Relaxed structures: Pm-3m ZrRu(110) on I41/a SrWO4(001)

6 cells of ZrRu(110) on 3 of SrWO4(001), with [1-11] along [100]; the film is strained by +1.7% and −4.1% in the plane and +1.5% along its normal. The learned potential PET-MAD placed the film on the substrate, for up to three pairs of terminations. DFT then relaxed up to 6 Å on each side of the interface, with the rest of the substrate held and the rest of the film rigid, and the same atoms of each slab alone.

The interface (84 O, 30 Ru, 21 Sr, 21 W and 30 Zr atoms), relaxed in r2SCAN+rVV10:
186
Lattice="5.4062 0 0 0 16.2186 0 0 0 44.8" pbc="T T F"
O 4.549 1.18 6.833
O 0.85 4.234 6.832
O 4.549 6.586 6.833
O 0.85 9.64 6.832
O 4.549 11.992 6.833
O 0.85 15.046 6.832
W 5.401 0.002 7.833
Sr 2.697 2.704 7.784
W 5.401 5.408 7.833
Sr 2.697 8.11 7.784
W 5.401 10.814 7.833
Sr 2.697 13.516 7.784
O 4.111 4.533 8.749
O 4.111 9.939 8.749
O 4.111 15.345 8.749
O 1.288 0.875 8.751
O 1.288 6.281 8.751
O 1.288 11.687 8.751
O 4.134 1.89 9.738
O 1.267 3.517 9.739
O 4.134 7.296 9.738
O 1.267 8.923 9.739
O 4.134 12.702 9.738
O 1.267 14.33 9.739
Sr 2.701 0 10.713
W 5.404 2.703 10.701
Sr 2.701 5.406 10.713
W 5.404 8.109 10.701
Sr 2.701 10.813 10.713
W 5.404 13.515 10.701
O 0.777 1.449 11.7
O 4.627 3.958 11.7
O 0.777 6.855 11.7
O 4.627 9.364 11.7
O 0.777 12.262 11.7
O 4.627 14.77 11.7
O 3.48 1.431 12.699
O 1.926 3.975 12.699
O 3.48 6.837 12.699
O 1.926 9.382 12.699
O 3.48 12.243 12.699
O 1.926 14.788 12.699
Sr 0 0 13.688
W 2.703 2.703 13.688
Sr 0 5.406 13.688
W 2.703 8.109 13.688
Sr 0 10.812 13.688
W 2.703 13.515 13.688
O 1.431 1.926 14.676
O 3.975 3.48 14.676
O 1.431 7.332 14.676
O 3.975 8.886 14.676
O 1.431 12.738 14.676
O 3.975 14.293 14.676
O 3.975 0.777 15.66
O 1.431 4.629 15.66
O 3.975 6.183 15.66
O 1.431 10.035 15.66
O 3.975 11.59 15.66
O 1.431 15.441 15.66
W 2.703 0 16.649
Sr 0 2.703 16.649
W 2.703 5.406 16.649
Sr 0 8.109 16.649
W 2.703 10.812 16.649
Sr 0 13.515 16.649
O 1.926 1.272 17.637
O 3.48 4.134 17.637
O 1.926 6.678 17.637
O 3.48 9.54 17.637
O 1.926 12.085 17.637
O 3.48 14.946 17.637
O 4.629 1.272 18.621
O 0.777 4.134 18.621
O 4.629 6.678 18.621
O 0.777 9.54 18.621
O 4.629 12.085 18.621
O 0.777 14.946 18.621
W 0 0 19.609
Sr 2.703 2.703 19.609
W 0 5.406 19.609
Sr 2.703 8.109 19.609
W 0 10.812 19.609
Sr 2.703 13.515 19.609
O 1.272 0.777 20.598
O 4.134 4.629 20.598
O 1.272 6.183 20.598
O 4.134 10.035 20.598
O 1.272 11.59 20.598
O 4.134 15.441 20.598
O 4.053 12.727 21.489
O 4.148 1.939 21.584
O 1.384 3.392 21.624
O 4.184 7.269 21.599
O 1.162 8.951 21.595
O 1.321 14.318 21.624
W 5.346 13.514 22.44
Sr 2.79 0.11 22.612
W 0.077 2.624 22.575
W 5.391 8.083 22.613
Sr 2.616 10.85 22.614
Sr 2.788 5.268 22.659
O 0.593 12.19 23.416
O 0.771 1.272 23.504
O 4.814 3.96 23.528
O 0.852 6.793 23.492
O 4.602 14.72 23.509
O 4.31 9.153 23.633
O 1.603 9.288 24.399
O 3.532 6.685 24.708
O 3.625 1.355 24.766
O 2.101 3.879 24.838
O 3.041 11.992 24.968
W 2.748 8.197 25.31
Sr 5.176 10.807 25.318
Sr 0.295 5.463 25.487
Sr 5.298 15.917 25.617
W 2.913 2.629 25.835
O 0.424 13.229 26.197
O 2.995 14.641 26.197
O 1.452 1.502 26.291
O 4.471 3.567 26.297
W 2.253 12.975 26.281
O 3.791 9.083 26.492
O 1.755 7.588 26.83
O 1.326 11.077 27.15
Zr 1.415 1.383 28.336
Zr 4.878 3.901 28.324
Zr 5.18 12.292 28.341
Zr 3.16 6.618 28.418
Zr 1.429 9.402 28.384
Zr 3.249 14.981 28.399
Ru 0.35 6.62 28.6
Ru 4.209 9.426 28.644
Ru 2.549 12.166 28.558
Ru 4.08 1.318 28.711
Ru 2.231 4.007 28.663
Ru 0.543 14.889 28.765
Zr 3.212 2.672 30.831
Zr 1.382 5.357 30.793
Ru 4.099 5.373 30.831
Zr 5.05 8.05 30.776
Ru 2.337 8.053 30.796
Zr 3.306 10.747 30.811
Ru 0.61 10.79 30.785
Zr 1.47 13.495 30.824
Ru 4.151 13.458 30.809
Zr 5.058 16.201 30.841
Ru 0.509 2.671 30.888
Ru 2.354 16.192 30.893
Zr 1.446 1.317 33.145
Ru 4.149 1.317 33.145
Ru 2.347 4.02 33.145
Zr 5.05 4.02 33.145
Ru 0.545 6.723 33.145
Zr 3.248 6.723 33.145
Zr 1.446 9.427 33.145
Ru 4.149 9.427 33.145
Ru 2.347 12.13 33.145
Zr 5.05 12.13 33.145
Ru 0.545 14.833 33.145
Zr 3.248 14.833 33.145
Ru 0.547 2.671 35.491
Zr 3.253 2.664 35.514
Zr 1.45 5.367 35.514
Ru 4.151 5.375 35.491
Ru 2.349 8.078 35.491
Zr 5.054 8.071 35.514
Ru 0.547 10.781 35.491
Zr 3.253 10.774 35.514
Zr 1.45 13.477 35.514
Ru 4.151 13.484 35.491
Ru 2.349 16.187 35.491
Zr 5.054 16.18 35.514
Ru 4.154 1.318 37.611
Ru 2.352 4.021 37.611
Ru 0.55 6.724 37.611
Ru 4.154 9.427 37.611
Ru 2.352 12.13 37.611
Ru 0.55 14.833 37.611
Zr 1.45 1.311 37.884
Zr 5.054 4.014 37.884
Zr 3.252 6.717 37.884
Zr 1.45 9.42 37.884
Zr 5.054 12.123 37.884
Zr 3.252 14.826 37.884

The strained slab of Pm-3m ZrRu(110) alone (30 Ru and 30 Zr atoms), relaxed in r2SCAN+rVV10:
60
Lattice="5.4062 0 0 0 16.2186 0 0 0 23.04" pbc="T T F"
Zr 1.403 1.294 6.803
Zr 5.006 3.997 6.803
Zr 3.205 6.7 6.803
Zr 1.403 9.403 6.803
Zr 5.007 12.106 6.803
Zr 3.205 14.809 6.803
Ru 4.105 1.293 7.067
Ru 2.305 3.998 7.067
Ru 0.502 6.7 7.067
Ru 4.105 9.403 7.067
Ru 2.304 12.106 7.067
Ru 0.501 14.809 7.067
Ru 0.502 2.645 9.207
Zr 3.205 2.645 9.179
Zr 1.403 5.348 9.179
Ru 4.106 5.348 9.208
Ru 2.304 8.051 9.208
Zr 5.007 8.051 9.179
Ru 0.502 10.754 9.208
Zr 3.205 10.754 9.179
Zr 1.403 13.457 9.179
Ru 4.106 13.457 9.208
Ru 2.304 16.161 9.208
Zr 5.007 16.16 9.179
Zr 1.403 1.294 11.521
Ru 4.106 1.294 11.521
Ru 2.304 3.997 11.521
Zr 5.007 3.997 11.521
Ru 0.502 6.7 11.521
Zr 3.205 6.7 11.521
Zr 1.403 9.403 11.521
Ru 4.106 9.403 11.521
Ru 2.304 12.106 11.521
Zr 5.007 12.106 11.521
Ru 0.502 14.809 11.521
Zr 3.205 14.809 11.521
Ru 0.504 2.648 13.867
Zr 3.21 2.641 13.891
Zr 1.408 5.344 13.891
Ru 4.108 5.351 13.867
Zr 5.012 8.047 13.891
Ru 2.306 8.054 13.867
Ru 0.504 10.757 13.867
Zr 3.21 10.75 13.891
Zr 1.408 13.453 13.891
Ru 4.108 13.46 13.867
Ru 2.306 16.163 13.867
Zr 5.012 16.156 13.891
Ru 4.111 1.294 15.987
Ru 2.309 3.997 15.987
Ru 0.507 6.7 15.987
Ru 4.111 9.403 15.987
Ru 2.309 12.106 15.987
Ru 0.507 14.81 15.987
Zr 1.407 1.287 16.26
Zr 5.011 3.99 16.26
Zr 3.209 6.693 16.26
Zr 1.407 9.396 16.26
Zr 5.011 12.099 16.26
Zr 3.209 14.803 16.26
